Relaxed structures: P-3m1 PtSe2(0001) on R-3m RbPrSe2(0001)

8 cells of PtSe2(0001) on 6 of RbPrSe2(0001), with [11-20] along [1-100]; the film is strained by +1.6% and +1.6% in the plane and −2.4% along its normal. The learned potential PET-MAD placed the film on the substrate, for up to three pairs of terminations. DFT then relaxed up to 6 Å on each side of the interface, with the rest of the substrate held and the rest of the film rigid, and the same atoms of each slab alone.

The interface (18 Pr, 24 Pt, 18 Rb and 84 Se atoms), relaxed in r2SCAN+rVV10:
144
Lattice="-6.5667 -3.7913 0 6.5667 -11.3739 0 0 0 53.76" pbc="T T F"
Rb 2.159 -11.393 7.327
Rb -0.03 -7.602 7.327
Rb -2.218 -3.811 7.327
Se -0.003 -12.639 9.386
Se 4.372 -12.639 9.351
Se -2.192 -8.848 9.386
Se 2.183 -8.848 9.351
Se -4.381 -5.056 9.386
Se -0.006 -5.057 9.351
Pr 2.167 -13.912 11.016
Pr -0.022 -10.121 11.016
Pr 4.394 -10.101 10.985
Pr -2.21 -6.33 11.016
Pr 2.205 -6.309 10.985
Pr 0.016 -2.518 10.985
Se 2.189 -11.374 12.643
Se 0 -7.583 12.643
Se 4.378 -7.583 12.643
Se -2.189 -3.791 12.643
Se 2.189 -3.791 12.643
Se 0 0 12.643
Rb 0 -12.638 14.981
Rb -2.189 -8.846 14.981
Rb 2.189 -8.846 14.981
Rb -4.378 -5.055 14.981
Rb 0 -5.055 14.981
Rb -2.189 -1.264 14.981
Se 0 -10.11 17.32
Se 4.378 -10.11 17.32
Se -2.189 -6.319 17.32
Se 2.189 -6.319 17.32
Se -4.378 -2.527 17.32
Se 0 -2.527 17.32
Pr 2.189 -11.374 18.943
Pr 0 -7.583 18.943
Pr 4.378 -7.583 18.943
Pr -2.189 -3.791 18.943
Pr 2.189 -3.791 18.943
Pr 0 0 18.943
Se 0 -12.638 20.566
Se -2.189 -8.846 20.566
Se 2.189 -8.846 20.566
Se -4.378 -5.055 20.566
Se 0 -5.055 20.566
Se -2.189 -1.264 20.566
Rb 0 -10.11 22.904
Rb 4.378 -10.11 22.904
Rb -2.189 -6.319 22.904
Rb 2.189 -6.319 22.904
Rb -4.378 -2.527 22.904
Rb 0 -2.527 22.904
Se -2.176 -11.362 25.201
Se 2.177 -11.375 25.197
Se -4.36 -7.576 25.214
Se -0.008 -7.588 25.202
Se -6.55 -3.784 25.207
Se -2.203 -3.805 25.21
Pr 4.395 -12.625 26.817
Pr 2.207 -8.836 26.825
Pr 0.021 -5.047 26.832
Pr -0.022 -12.632 26.859
Pr -2.19 -8.861 26.871
Pr -4.403 -5.074 26.864
Se 2.175 -13.876 28.408
Se 4.376 -10.111 28.412
Se -2.166 -6.337 28.435
Se 2.2 -6.318 28.417
Se -0.017 -2.532 28.437
Se 0.027 -10.103 28.459
Rb -2.317 -3.829 30.439
Rb 2.264 -11.361 30.573
Rb 0.102 -7.566 30.581
Se 1.645 -13.249 33.526
Se -1.652 -11.322 33.491
Se 4.919 -11.346 33.514
Se 1.624 -9.42 33.511
Se 1.617 -5.63 33.542
Se -1.673 -7.516 33.563
Se -4.931 -5.638 33.552
Se -1.63 -3.749 33.629
Pt -0.56 -13.225 34.779
Pt 2.73 -11.335 34.79
Pt -0.562 -9.438 34.795
Pt -3.848 -7.534 34.836
Pt 2.731 -7.536 34.79
Pt -3.839 -3.75 34.847
Pt -0.548 -1.842 34.845
Pt -0.549 -5.651 34.862
Se 0.531 -11.335 36.043
Se 3.828 -9.432 36.04
Se -2.741 -9.452 36.066
Se 0.551 -7.557 36.08
Se -2.755 -5.649 36.116
Se -6.037 -3.729 36.08
Se 0.551 -3.743 36.115
Se -2.751 -1.828 36.092
Se 1.613 -13.191 38.693
Se -1.671 -11.296 38.693
Se 4.896 -11.296 38.693
Se 1.613 -9.4 38.693
Se -1.671 -7.504 38.693
Se -4.954 -5.609 38.693
Se 1.613 -5.609 38.693
Se -1.671 -3.713 38.693
Pt -0.578 -13.189 39.963
Pt 2.706 -11.293 39.963
Pt -0.578 -9.398 39.963
Pt -3.861 -7.502 39.963
Pt 2.706 -7.502 39.963
Pt -0.578 -5.606 39.963
Pt -3.861 -3.711 39.963
Pt -0.578 -1.815 39.963
Se 0.518 -11.294 41.232
Se -2.765 -9.398 41.232
Se 3.801 -9.398 41.232
Se 0.518 -7.502 41.232
Se -2.765 -5.607 41.232
Se -6.049 -3.711 41.232
Se 0.518 -3.711 41.232
Se -2.765 -1.815 41.232
Se 1.613 -13.196 43.899
Se -1.67 -11.3 43.899
Se 4.896 -11.3 43.899
Se 1.613 -9.405 43.899
Se -1.67 -7.509 43.899
Se -4.954 -5.614 43.899
Se 1.613 -5.614 43.899
Se -1.67 -3.718 43.899
Pt -0.575 -13.195 45.154
Pt 2.708 -11.299 45.154
Pt -0.575 -9.404 45.154
Pt -3.859 -7.508 45.154
Pt 2.708 -7.508 45.154
Pt -0.576 -5.612 45.154
Pt -3.859 -3.717 45.154
Pt -0.576 -1.821 45.154
Se 0.519 -11.3 46.426
Se -2.765 -9.404 46.426
Se 3.802 -9.404 46.426
Se 0.519 -7.508 46.426
Se -2.765 -5.613 46.426
Se -6.048 -3.717 46.426
Se 0.519 -3.717 46.426
Se -2.765 -1.821 46.426

The strained slab of P-3m1 PtSe2(0001) alone (24 Pt and 48 Se atoms), relaxed in r2SCAN+rVV10:
72
Lattice="-6.5667 -3.7913 0 6.5667 -11.3739 0 0 0 26.88" pbc="T T F"
Se 1.638 -13.231 6.976
Se -1.645 -11.335 6.977
Se 4.921 -11.335 6.976
Se 1.639 -9.44 6.977
Se -1.645 -7.543 6.976
Se -4.929 -5.649 6.978
Se 1.638 -5.647 6.978
Se -1.647 -3.751 6.977
Pt -0.551 -13.231 8.247
Pt 2.733 -11.336 8.249
Pt -0.55 -9.438 8.249
Pt -3.833 -7.543 8.249
Pt 2.732 -7.543 8.248
Pt -0.551 -5.647 8.248
Pt -3.835 -3.752 8.249
Pt -0.552 -1.856 8.249
Se 0.542 -11.336 9.502
Se -2.74 -9.44 9.503
Se 3.826 -9.44 9.502
Se 0.542 -7.543 9.503
Se -2.741 -5.647 9.503
Se -6.025 -3.752 9.504
Se 0.543 -3.751 9.503
Se -2.741 -1.857 9.504
Se 1.633 -13.224 12.171
Se -1.65 -11.329 12.171
Se 4.916 -11.329 12.171
Se 1.633 -9.433 12.171
Se -1.65 -7.537 12.171
Se -4.934 -5.642 12.171
Se 1.633 -5.642 12.171
Se -1.65 -3.746 12.171
Pt -0.557 -13.222 13.441
Pt 2.726 -11.326 13.441
Pt -0.558 -9.431 13.441
Pt -3.841 -7.535 13.441
Pt 2.726 -7.535 13.441
Pt -0.557 -5.639 13.441
Pt -3.841 -3.744 13.441
Pt -0.557 -1.848 13.441
Se 0.538 -11.326 14.71
Se -2.745 -9.431 14.71
Se 3.822 -9.431 14.71
Se 0.538 -7.535 14.71
Se -2.745 -5.64 14.71
Se -6.028 -3.744 14.71
Se 0.538 -3.744 14.71
Se -2.745 -1.848 14.71
Se 1.633 -13.229 17.376
Se -1.65 -11.333 17.376
Se 4.917 -11.333 17.376
Se 1.633 -9.438 17.376
Se -1.65 -7.542 17.376
Se -4.933 -5.646 17.376
Se 1.633 -5.646 17.376
Se -1.65 -3.751 17.376
Pt -0.555 -13.228 18.631
Pt 2.728 -11.332 18.631
Pt -0.555 -9.436 18.631
Pt -3.839 -7.541 18.631
Pt 2.728 -7.541 18.631
Pt -0.555 -5.645 18.631
Pt -3.839 -3.749 18.631
Pt -0.555 -1.854 18.631
Se 0.539 -11.332 19.904
Se -2.744 -9.437 19.904
Se 3.822 -9.437 19.904
Se 0.539 -7.541 19.904
Se -2.744 -5.645 19.904
Se -6.028 -3.75 19.904
Se 0.539 -3.75 19.904
Se -2.744 -1.854 19.904
